Relaxed structures: Co2PtAl3

In Co2PtAl3, a fraction x of the Pt atoms was replaced by Ni. Every composition used one cell of 12 atoms with 2 of these sites, and the atoms and the lattice relaxed.

Co2PtAl3 (P2/m), relaxed in r2SCAN:
{"group": "P2/m", "cell": {"a": 3.984, "b": 3.139, "c": 6.262, "beta": 108.53}, "sites": [["Al", "1e", 0.5, 0.5, 0], ["Al", "2n", 0.1749, 0.5, 0.3499], ["Co", "2m", 0.3339, 0, 0.6678], ["Pt", "1a", 0, 0, 0]]}

Co2PtAl3 (P2/m), relaxed in PBEsol:
{"group": "P2/m", "cell": {"a": 3.979, "b": 3.141, "c": 6.247, "beta": 108.53}, "sites": [["Al", "1e", 0.5, 0.5, 0], ["Al", "2n", 0.1751, 0.5, 0.3502], ["Co", "2m", 0.3343, 0, 0.6686], ["Pt", "1a", 0, 0, 0]]}

Co2PtAl3 (P2/m), relaxed in r2SCAN+rVV10:
{"group": "P2/m", "cell": {"a": 3.976, "b": 3.132, "c": 6.248, "beta": 108.53}, "sites": [["Al", "1e", 0.5, 0.5, 0], ["Al", "2n", 0.1749, 0.5, 0.3499], ["Co", "2m", 0.334, 0, 0.6679], ["Pt", "1a", 0, 0, 0]]}

Co2PtAl3 (P2/m), relaxed in HSE06:
{"group": "P2/m", "cell": {"a": 3.974, "b": 3.129, "c": 6.243, "beta": 108.54}, "sites": [["Al", "1e", 0.5, 0.5, 0], ["Al", "2n", 0.1751, 0.5, 0.3502], ["Co", "2m", 0.3338, 0, 0.6675], ["Pt", "1a", 0, 0, 0]]}

Co4NiPtAl6 (C2/m), spin-polarized, relaxed in PBEsol:
{"group": "C2/m", "cell": {"a": 8.125, "b": 5.811, "c": 6.398, "beta": 108.56}, "sites": [["Al", "4e", 0.25, 0.25, 0], ["Al", "8j", 0.0866, 0.2434, 0.346], ["Co", "4i", 0.1666, 0.5, 0.6704], ["Co", "4i", 0.1691, 0, 0.6727], ["Ni", "2a", 0, 0, 0], ["Pt", "2b", 0, 0.5, 0]]}

Co4NiPtAl6 (C2/m), spin-polarized, relaxed in r2SCAN+rVV10:
{"group": "C2/m", "cell": {"a": 8.139, "b": 5.81, "c": 6.409, "beta": 108.48}, "sites": [["Al", "4e", 0.25, 0.25, 0], ["Al", "8j", 0.0866, 0.244, 0.3463], ["Co", "4i", 0.1675, 0.5, 0.671], ["Co", "4i", 0.1685, 0, 0.6734], ["Ni", "2a", 0, 0, 0], ["Pt", "2b", 0, 0.5, 0]]}

Co4NiPtAl6 (C2/m), spin-polarized, relaxed in HSE06 (doubtful):
{"group": "C2/m", "cell": {"a": 8.234, "b": 5.8, "c": 6.472, "beta": 108.55}, "sites": [["Al", "4e", 0.25, 0.25, 0], ["Al", "8j", 0.0872, 0.2451, 0.3483], ["Co", "4i", 0.1681, 0.5, 0.6727], ["Co", "4i", 0.1685, 0, 0.6745], ["Ni", "2a", 0, 0, 0], ["Pt", "2b", 0, 0.5, 0]]}

Co2NiAl3 (Cmmm), spin-polarized, relaxed in r2SCAN (doubtful: two programs disagree under PBEsol):
{"group": "Cmmm", "cell": {"a": 4.015, "b": 12.036, "c": 2.87}, "sites": [["Al", "2c", 0, 0.5, 0.5], ["Al", "4j", 0, 0.1696, 0.5], ["Co", "4i", 0, 0.3359, 0], ["Ni", "2a", 0, 0, 0]]}

Co2NiAl3 (started in Cmmm), spin-polarized, relaxed in PBEsol (doubtful: two programs disagree under PBEsol):
{"group": "P2/m", "cell": {"a": 4.008, "b": 2.853, "c": 6.33, "beta": 108.37}, "sites": [["Al", "1e", 0.5, 0.5, 0], ["Al", "2n", 0.1692, 0.5, 0.3383], ["Co", "2m", 0.3352, 0, 0.6705], ["Ni", "1a", 0, 0, 0]]}

Co2NiAl3 (started in Cmmm), spin-polarized, relaxed in HSE06:
{"group": "P2/m", "cell": {"a": 4.038, "b": 2.869, "c": 6.376, "beta": 108.44}, "sites": [["Al", "1e", 0.5, 0.5, 0], ["Al", "2n", 0.1704, 0.5, 0.341], ["Co", "2m", 0.3369, 0, 0.6736], ["Ni", "1a", 0, 0, 0]]}
